Relaxed surfaces of Bi2Pb5Te8 (C2/m)

Miller indices refer to the conventional cell with roughly a = 15.7 Å, b = 9.1 Å, c = 9.1 Å, beta = 125.3°. A slab's termination, or an adsorbate's site, needn't be the most stable one. Unless it was free, the lattice is the bulk crystal's, which may come from another functional.

A (100) slab (4 Bi, 10 Pb and 16 Te atoms), relaxed in r2SCAN+rVV10 with the first 15 atoms held:
30
Lattice="9.0382 0 0 0 9.061 0 0 0 24.1316" pbc="T T F"
Pb 0 0.025 10.497
Pb 4.519 0.025 10.497
Te 2.298 2.328 10.535
Te 6.74 2.328 10.535
Pb 0 4.555 10.497
Te 2.298 6.783 10.459
Te 6.74 6.783 10.459
Te 4.519 4.486 13.596
Te 4.519 0.067 13.68
Bi 2.26 2.278 13.68
Bi 6.779 2.278 13.68
Te 0 4.489 13.681
Pb 2.26 6.808 13.68
Pb 6.779 6.808 13.68
Te 0 0.07 13.764
Te 4.519 4.712 7.054
Te 4.519 0.013 7.234
Te 0 0.054 7.185
Te 0 4.666 7.221
Pb 2.234 2.215 7.54
Pb 6.804 2.215 7.54
Bi 2.329 6.73 7.553
Bi 6.71 6.73 7.553
Te 2.219 2.247 16.626
Te 6.819 2.247 16.626
Pb 4.519 4.564 16.655
Te 2.237 6.838 16.659
Te 6.801 6.838 16.659
Pb 0 4.574 16.773
Pb 4.519 9.056 16.771

A (11-1) slab (4 Bi, 10 Pb and 16 Te atoms), relaxed in r2SCAN+rVV10 with the first 15 atoms held:
30
Lattice="9.0142 0 0 -0.0461 9.039 0 0 0 24.1533" pbc="T T F"
Te 0.027 0.039 10.416
Te 0.004 4.504 10.432
Te 4.481 0.039 10.508
Bi 2.243 2.272 10.47
Pb 6.75 2.272 10.47
Te 4.458 4.504 10.524
Pb 2.219 6.791 10.47
Pb 6.727 6.791 10.47
Te 2.331 2.314 13.629
Pb 0.001 0.024 13.67
Bi 4.508 0.024 13.67
Te 6.685 2.295 13.669
Pb -0.022 4.543 13.67
Te 2.285 6.792 13.67
Te 6.639 6.772 13.71
Te 6.781 2.255 7.344
Te 2.148 6.776 7.365
Te 6.795 6.815 7.449
Pb 4.158 8.932 7.387
Te 2.163 2.249 7.499
Bi 8.66 4.448 7.468
Pb 4.418 4.547 7.462
Bi 6.586 6.652 16.65
Pb 2.143 2.22 16.66
Pb 6.745 2.301 16.698
Pb 2.221 6.781 16.696
Te 4.56 0.019 16.755
Te 8.987 4.595 16.815
Te 0.033 0.061 16.975
Te 4.566 4.624 17.155

A (110) slab (8 Bi, 20 Pb and 32 Te atoms), relaxed in r2SCAN+rVV10 with the first 22 atoms held:
60
Lattice="9.0142 0 0 -0.044 15.6958 0 0 0 29.2004" pbc="T T F"
Te 8.964 0.048 12.758
Te 2.154 3.931 12.767
Te 6.814 3.909 12.806
Te -0.019 7.82 12.811
Te 4.435 7.896 12.758
Te 2.285 11.757 12.806
Te 6.639 11.779 12.767
Te 4.466 15.668 12.811
Pb 2.218 1.309 14.6
Bi 6.726 1.309 14.6
Pb 4.461 5.233 14.6
Bi 2.196 9.157 14.6
Pb 6.704 9.157 14.6
Pb 8.946 13.081 14.6
Te 4.487 2.57 16.443
Te 8.941 2.646 16.389
Te 6.768 6.535 16.433
Te 2.108 6.557 16.394
Te 8.972 10.418 16.443
Te 4.412 10.494 16.389
Te 2.239 14.383 16.433
Te 6.593 14.404 16.394
Pb 6.597 3.891 7.507
Pb 0.057 7.936 7.592
Bi 6.792 11.82 7.701
Te -0.008 5.173 8.939
Te 6.849 1.346 9.016
Te 4.48 5.281 9.021
Te 2.26 9.131 9.047
Te 6.623 9.17 8.985
Te 4.396 12.929 9.022
Te 8.942 13.091 8.999
Te 2.192 1.32 9.051
Bi 0.087 2.465 10.747
Pb 4.458 2.654 10.93
Pb 6.705 6.296 10.865
Pb 2.188 6.557 10.937
Pb 6.637 14.363 10.857
Pb 2.301 14.667 10.889
Pb 0.03 10.425 10.965
Bi 4.448 10.63 11.07
Pb 8.946 0.02 18.215
Bi 8.883 7.638 18.192
Pb 6.624 11.633 18.179
Pb 2.195 11.908 18.243
Pb 4.491 7.826 18.284
Bi 4.65 0.179 18.415
Pb 6.777 3.755 18.386
Pb 2.183 4.091 18.423
Te 6.776 9.229 20.13
Te 2.321 1.246 20.192
Te 6.696 1.274 20.154
Te 4.435 5.209 20.184
Te 8.929 5.372 20.187
Te 2.132 9.161 20.229
Te 8.934 13.045 20.201
Te 4.494 13.145 20.263
Bi 2.057 14.369 21.488
Pb 4.486 10.356 21.619
Pb 2.288 6.524 21.708
